Relaxed structures: Fm-3m BaTe(100) on Fm-3m NaF(100)

2 cells of BaTe(100) on 5 of NaF(100), with [010] along [01-3]; the film is strained by +2.4% and +2.4% in the plane and −0.4% along its normal. The learned potential PET-MAD placed the film on the substrate, for up to three pairs of terminations. DFT then relaxed up to 6 Å on each side of the interface, with the rest of the substrate held and the rest of the film rigid, and the same atoms of each slab alone.

The interface (12 Ba, 40 F, 40 Na and 12 Te atoms), relaxed in r2SCAN+rVV10:
104
Lattice="3.2144 6.4288 0 -6.4288 3.2144 0 0 0 50.4" pbc="T T F"
Na -1.607 1.605 6.941
F -6.427 3.213 6.904
F -3.212 3.213 6.904
F 0.002 3.213 6.904
Na -4.821 4.819 6.941
Na -1.607 4.819 6.941
Na 1.608 4.819 6.941
F -3.212 6.427 6.904
F 0.002 6.427 6.904
Na -1.607 8.033 6.941
F -1.6 1.611 9.221
Na -6.423 3.217 9.215
Na -3.209 3.217 9.215
Na 0.006 3.217 9.215
F -4.814 4.825 9.221
F -1.6 4.825 9.221
F 1.615 4.825 9.221
Na -3.209 6.432 9.215
Na 0.006 6.432 9.215
F -1.6 8.04 9.221
F 0 0 11.509
Na -1.607 1.607 11.509
F -3.214 3.214 11.509
F 0 3.214 11.509
Na -4.822 4.822 11.509
Na -1.607 4.822 11.509
Na 1.607 4.822 11.509
F -3.214 6.429 11.509
F 0 6.429 11.509
Na -1.607 8.036 11.509
Na 0 0 13.782
F -1.607 1.607 13.782
Na -3.214 3.214 13.782
Na 0 3.214 13.782
F -4.822 4.822 13.782
F -1.607 4.822 13.782
F 1.607 4.822 13.782
Na -3.214 6.429 13.782
Na 0 6.429 13.782
F -1.607 8.036 13.782
F 0 0 16.055
Na -1.607 1.607 16.055
F -3.214 3.214 16.055
F 0 3.214 16.055
Na -4.822 4.822 16.055
Na -1.607 4.822 16.055
Na 1.607 4.822 16.055
F -3.214 6.429 16.055
F 0 6.429 16.055
Na -1.607 8.036 16.055
Na 0 0.002 18.348
F -1.599 1.617 18.326
Na -3.218 3.221 18.327
F -1.607 4.824 18.349
Na 0.004 6.427 18.326
F -1.614 8.032 18.325
Na 0.008 3.225 18.366
F -4.827 4.826 18.362
F 1.614 4.822 18.361
Na -3.223 6.424 18.366
Na -1.591 1.613 20.581
F -3.21 3.235 20.583
Na -1.605 4.828 20.643
F 0 6.422 20.578
Na -1.62 8.044 20.576
F 0.002 0.007 20.655
F 0.042 3.217 20.721
Na -4.817 4.816 20.692
Na 1.606 4.841 20.694
F -3.253 6.439 20.719
F -1.61 1.525 22.763
Na -3.108 3.161 22.832
Na -0.099 6.5 22.82
F -1.594 8.134 22.753
F -1.606 4.834 22.884
Na -6.422 3.222 23.043
Na -0.052 3.164 23.123
Na -3.156 6.506 23.117
F 1.473 4.925 23.34
F -4.679 4.743 23.358
Te -0.87 2.452 26.121
Ba -4.077 4.154 26.103
Ba 0.864 5.578 26.102
Te -2.345 7.282 26.115
Ba -0.819 2.459 29.585
Te -4.031 4.082 29.575
Te 0.818 5.658 29.573
Ba -2.393 7.28 29.584
Te -0.803 2.463 33.074
Ba -4.017 4.07 33.074
Ba 0.805 5.677 33.074
Te -2.41 7.284 33.074
Ba -0.803 2.463 36.568
Te -4.017 4.07 36.568
Te 0.805 5.677 36.568
Ba -2.41 7.284 36.568
Te -0.803 2.46 40.051
Ba -4.011 4.07 40.072
Ba 0.81 5.678 40.072
Te -2.41 7.282 40.051
Ba -0.799 2.455 43.449
Ba -2.407 7.276 43.449
Te -4.015 4.063 43.53
Te 0.807 5.67 43.53

The strained slab of Fm-3m BaTe(100) alone (12 Ba and 12 Te atoms), relaxed in r2SCAN+rVV10:
24
Lattice="3.2144 6.4288 0 -6.4288 3.2144 0 0 0 30.72" pbc="T T F"
Te -0.8 2.465 6.652
Ba -4.013 4.07 6.733
Ba 0.808 5.677 6.733
Te -2.407 7.287 6.652
Ba -0.801 2.469 10.108
Te -4.017 4.076 10.13
Te 0.805 5.683 10.13
Ba -2.408 7.29 10.108
Te -0.801 2.471 13.612
Ba -4.016 4.079 13.612
Ba 0.806 5.686 13.612
Te -2.409 7.293 13.612
Ba -0.801 2.471 17.106
Te -4.016 4.079 17.106
Te 0.806 5.686 17.106
Ba -2.409 7.293 17.106
Te -0.802 2.469 20.589
Ba -4.01 4.079 20.61
Ba 0.812 5.686 20.61
Te -2.409 7.291 20.589
Ba -0.798 2.464 23.986
Ba -2.406 7.285 23.986
Te -4.014 4.072 24.068
Te 0.808 5.679 24.068
